Relaxed surfaces of AlRuF6 (P21/c)

Miller indices refer to the conventional cell with roughly a = 7.2 Å, b = 4.9 Å, c = 5.2 Å, beta = 95.8°. A slab's termination, or an adsorbate's site, needn't be the most stable one. Unless it was free, the lattice is the bulk crystal's, which may come from another functional.

A (100) slab with CO added as an adsorbate (4 Al, 1 C, 24 F, 1 O and 4 Ru atoms, net moment 2 μB), relaxed in r2SCAN with the first 25 atoms held:
34
Lattice="4.8947 0 0 0 5.1729 0 0 0 28.7739" pbc="T T F"
F 2.883 0.049 5.581
F 1.33 3.012 5.73
Ru 2.792 3.705 6.593
F 2.79 2.093 7.82
F 4.229 4.475 7.794
F 1.141 0.564 9.134
F 0.955 3.145 9.193
Al 2.27 1.942 9.534
Al 4.724 4.527 9.523
F 3.587 0.738 9.855
F 3.402 3.333 9.938
F 1.689 1.9 11.244
F 0.418 4.527 11.236
F 3.952 2.457 12.539
F 3.058 5.045 12.535
Ru 2.283 1.62 13.13
Ru 4.73 4.212 13.121
F 0.611 0.787 13.716
F 1.505 3.376 13.712
F 2.867 1.306 15.015
F 4.137 3.932 15.007
F 0.956 2.499 16.314
F 1.141 5.095 16.396
Al 2.278 1.306 16.729
Al 4.719 3.891 16.717
F 3.596 0.103 17.125
F 3.43 2.662 17.087
F 1.753 1.333 18.445
F 0.372 3.763 18.399
Ru 0.177 2.092 19.569
F 3.439 2.77 20.156
F 4.838 0.437 20.383
C 1.029 2.847 20.957
O 1.433 3.315 21.913

A (100) slab with CO added as an adsorbate (4 Al, 1 C, 24 F, 1 O and 4 Ru atoms, net moment 2 μB), relaxed in r2SCAN with the first 25 atoms held:
34
Lattice="4.8947 0 0 0 5.1729 0 0 0 28.7739" pbc="T T F"
F 2.883 0.049 5.581
F 1.33 3.012 5.73
Ru 2.792 3.705 6.593
F 2.79 2.093 7.82
F 4.229 4.475 7.794
F 1.141 0.564 9.134
F 0.955 3.145 9.193
Al 2.27 1.942 9.534
Al 4.724 4.527 9.523
F 3.587 0.738 9.855
F 3.402 3.333 9.938
F 1.689 1.9 11.244
F 0.418 4.527 11.236
F 3.952 2.457 12.539
F 3.058 5.045 12.535
Ru 2.283 1.62 13.13
Ru 4.73 4.212 13.121
F 0.611 0.787 13.716
F 1.505 3.376 13.712
F 2.867 1.306 15.015
F 4.137 3.932 15.007
F 0.956 2.499 16.314
F 1.141 5.095 16.396
Al 2.278 1.306 16.729
Al 4.719 3.891 16.717
F 3.585 0.086 17.116
F 3.41 2.691 17.089
F 1.722 1.31 18.422
F 0.392 3.828 18.442
F 4.162 1.751 19.749
Ru 0.933 2.532 19.908
F 1.746 1.36 21.103
C 0.343 3.654 21.235
O 4.836 4.324 22.064

A (100) slab (4 Al, 24 F and 4 Ru atoms), relaxed in r2SCAN with the first 25 atoms held:
32
Lattice="4.8947 0 0 0 5.1729 0 0 0 28.7739" pbc="T T F"
F 2.883 0.049 5.581
F 1.33 3.012 5.73
Ru 2.792 3.705 6.593
F 2.79 2.093 7.82
F 4.229 4.475 7.794
F 1.141 0.564 9.134
F 0.955 3.145 9.193
Al 2.27 1.942 9.534
Al 4.724 4.527 9.523
F 3.587 0.738 9.855
F 3.402 3.333 9.938
F 1.689 1.9 11.244
F 0.418 4.527 11.236
F 3.952 2.457 12.539
F 3.058 5.045 12.535
Ru 2.283 1.62 13.13
Ru 4.73 4.212 13.121
F 0.611 0.787 13.716
F 1.505 3.376 13.712
F 2.867 1.306 15.015
F 4.137 3.932 15.007
F 0.956 2.499 16.314
F 1.141 5.095 16.396
Al 2.278 1.306 16.729
Al 4.719 3.891 16.717
F 3.59 0.097 17.116
F 3.402 2.69 17.059
F 0.343 3.74 18.432
F 1.785 1.355 18.457
Ru 0.338 2.122 19.652
F 3.759 2.808 20.502
F 0.429 0.607 20.667
